Relaxed surfaces of Pr2Pt2In (P4/mbm)

Miller indices refer to the conventional cell with roughly a = 7.8 Å, c = 3.8 Å. A slab's termination, or an adsorbate's site, needn't be the most stable one. Unless it was free, the lattice is the bulk crystal's, which may come from another functional.

A (201) slab (8 In, 16 Pr and 16 Pt atoms), relaxed in PBEsol:
40
Lattice="7.7794 0 0 0 10.9866 0 0 0 25.2071" pbc="T T F"
Pt 5.114 4.774 8.037
Pt 6.555 10.267 8.037
Pr 5.161 1.829 8.125
Pr 6.508 7.322 8.125
In 0.01 4.158 8.667
In 3.88 9.651 8.667
Pr 1.315 0.954 8.931
Pr 2.575 6.447 8.931
Pt 2.84 3.456 9.076
Pt 1.049 8.949 9.076
Pt 6.765 2.068 10.446
Pt 4.904 7.561 10.446
Pr 5.169 4.504 10.883
Pr 6.5 9.997 10.883
In 3.897 1.291 11.145
In 7.772 6.784 11.145
Pr 1.422 3.654 11.685
Pr 2.468 9.147 11.685
Pt 1.004 0.679 11.873
Pt 2.886 6.172 11.873
Pt 6.775 4.769 13.334
Pt 4.894 10.262 13.334
Pr 6.358 1.794 13.522
Pr 5.311 7.288 13.522
In 3.882 4.157 14.063
In 0.008 9.65 14.063
Pr 2.61 0.944 14.325
Pr 1.279 6.437 14.325
Pt 1.015 3.38 14.762
Pt 2.875 8.873 14.762
Pt 4.939 1.992 16.131
Pt 6.73 7.485 16.131
Pr 6.464 4.494 16.276
Pr 5.205 9.988 16.276
In 7.769 1.29 16.54
In 3.9 6.783 16.54
Pr 2.618 3.619 17.082
Pr 1.271 9.112 17.082
Pt 2.666 0.674 17.17
Pt 1.224 6.168 17.17

A (211) slab (16 In, 32 Pr and 32 Pt atoms), relaxed in PBEsol:
80
Lattice="10.9866 0 0 5.4782 16.5 0 0 0 25.9198" pbc="T T F"
In 1.27 0.475 8.16
Pr 12.039 7.616 8.759
Pr 14.673 15.839 8.766
Pt 9.085 7.82 8.898
Pt 11.711 16.144 8.91
Pt 4.785 3.862 8.99
Pt 7.456 12.089 8.999
Pr 9.168 14.705 9.015
Pr 1.804 3.68 9.138
Pr 6.442 6.478 9.065
Pr 4.509 11.923 9.137
In 9.658 5.032 9.178
In 12.37 13.326 9.21
Pt 10.299 2.148 9.276
Pt 6.15 14.492 9.327
Pt 12.911 10.529 9.407
Pr 7.253 2.468 9.544
Pt 3.384 6.146 9.509
Pr 9.943 10.68 9.558
In 4.072 1.348 10.158
In 6.854 9.643 10.337
Pt 7.576 4.784 11.196
Pr 3.656 8.503 11.235
Pt 10.308 13.011 11.206
Pr 0.891 0.199 11.35
Pt 8.894 0.698 11.305
Pt 11.617 8.91 11.313
In 15.047 14.176 11.608
In 12.331 5.96 11.674
Pr 9.152 7.393 11.683
Pr 7.247 12.857 11.737
Pr 11.914 15.647 11.68
Pr 4.55 4.538 11.751
Pt 2.027 2.981 11.894
Pt 6.141 7.135 11.893
Pt 4.763 11.247 11.865
Pt 8.908 15.385 11.884
Pr 10.034 3.4 12.134
Pr 12.735 11.639 12.18
In 9.534 10.541 12.929
In 6.901 2.281 12.99
Pr 3.7 1.183 13.74
Pr 6.4 9.422 13.786
Pt 10.294 5.687 14.027
Pt 3.421 9.841 14.026
Pt 13.004 13.938 14.036
Pt 0.685 1.575 14.055
Pr 7.283 5.429 14.237
In 4.104 6.862 14.246
Pr 11.884 8.284 14.168
Pr 9.998 13.675 14.24
Pr 14.666 16.465 14.182
In 6.866 15.146 14.312
Pt 4.818 3.913 14.607
Pt 7.541 12.124 14.615
Pr 4.557 12.624 14.57
Pr 1.792 4.319 14.685
Pt 8.858 8.038 14.724
Pt 11.604 16.311 14.713
In 9.58 3.179 15.583
In 12.363 11.474 15.762
Pr 6.492 2.142 16.362
Pt 13.05 6.676 16.411
Pr 9.182 10.354 16.376
Pt 3.524 2.293 16.513
Pt 6.136 10.675 16.644
Pt 15.762 14.83 16.593
In 6.777 7.79 16.742
In 9.542 15.996 16.709
Pr 0.939 0.899 16.782
Pr 3.644 9.142 16.782
Pt 8.979 0.733 16.921
Pr 9.993 6.344 16.855
Pt 11.649 8.961 16.93
Pr 12.744 14.617 16.904
Pt 7.349 5.002 17.021
Pt 10.202 13.178 17.01
Pr 4.396 5.206 17.161
Pr 7.24 13.483 17.154
In 4.178 12.347 17.759

A (100) slab (8 In, 16 Pr and 16 Pt atoms), relaxed in PBEsol:
40
Lattice="3.879 0 0 0 15.5587 0 0 0 31.1187" pbc="T T F"
In 1.939 11.902 8.048
Pt 1.939 6.964 8.891
Pt 1.939 14.5 8.923
Pr 0 9.084 9.147
Pr 0 1.114 9.273
Pr 0 5.227 10.218
Pr 0 13.1 10.53
Pt 1.939 2.809 10.614
Pt 1.939 10.642 10.638
In 1.939 7.755 11.673
In 1.939 0.039 11.772
Pt 1.939 4.928 12.507
Pt 1.939 12.599 12.743
Pr 0 2.602 12.983
Pr 0 10.268 13.006
Pr 0 6.405 14.186
Pr 0 14.213 14.252
Pt 1.939 1.027 14.552
Pt 1.939 8.777 14.588
In 1.939 3.907 15.551
In 1.939 11.652 15.568
Pt 1.939 6.781 16.531
Pt 1.939 14.532 16.567
Pr 0 1.346 16.866
Pr 0 9.153 16.933
Pr 0 5.291 18.113
Pr 0 12.956 18.136
Pt 1.939 2.959 18.375
Pt 1.939 10.63 18.612
In 1.939 15.52 19.347
In 1.939 7.804 19.446
Pt 1.939 4.917 20.481
Pt 1.939 12.749 20.505
Pr 0 2.458 20.589
Pr 0 10.331 20.901
Pr 0 14.444 21.846
Pr 0 6.475 21.971
Pt 1.939 1.059 22.196
Pt 1.939 8.594 22.228
In 1.939 3.657 23.071

A (210) slab (12 In, 24 Pr and 24 Pt atoms), relaxed in PBEsol:
60
Lattice="3.879 0 0 0 34.7903 0 0 0 25.9971" pbc="T T F"
In 1.939 32.877 7.881
Pt 1.939 12.567 8.324
Pt 1.939 30.209 8.343
Pt 1.939 8.288 8.507
Pt 1.939 25.736 8.495
Pr 0 27.896 8.81
Pr 0 10.439 8.968
Pr 0 0.653 9.388
Pr 0 18.129 9.517
Pr 0 6.447 9.614
Pr 0 23.86 9.555
In 1.939 3.514 9.679
In 1.939 20.959 9.683
Pr 0 13.958 10.097
Pr 0 31.288 10.265
Pt 1.939 16.144 10.678
Pt 1.939 33.51 10.664
Pt 1.939 29.001 10.868
Pt 1.939 11.715 10.962
In 1.939 8.782 11.332
In 1.939 26.174 11.284
Pt 1.939 1.353 11.521
Pt 1.939 5.6 11.599
Pt 1.939 18.817 11.575
Pt 1.939 23.083 11.57
Pr 0 3.367 12.499
Pr 0 20.835 12.507
Pr 0 11.07 13.04
In 1.939 13.916 12.999
Pr 0 16.762 12.957
Pr 0 28.421 13.014
In 1.939 31.311 12.999
Pr 0 34.202 12.983
Pr 0 6.997 13.49
Pr 0 24.466 13.498
Pt 1.939 4.749 14.427
Pt 1.939 9.015 14.422
Pt 1.939 22.232 14.398
Pt 1.939 26.48 14.476
In 1.939 1.659 14.713
In 1.939 19.05 14.665
Pt 1.939 16.118 15.035
Pt 1.939 33.621 15.129
Pt 1.939 11.688 15.319
Pt 1.939 29.112 15.333
Pr 0 31.335 15.732
Pr 0 13.874 15.9
In 1.939 6.873 16.314
In 1.939 24.319 16.318
Pr 0 3.973 16.442
Pr 0 21.385 16.383
Pr 0 9.703 16.48
Pr 0 27.18 16.609
Pr 0 17.394 17.03
Pr 0 34.727 17.187
Pt 1.939 2.096 17.502
Pt 1.939 19.544 17.49
Pt 1.939 15.266 17.673
Pt 1.939 32.413 17.654
In 1.939 29.746 18.116
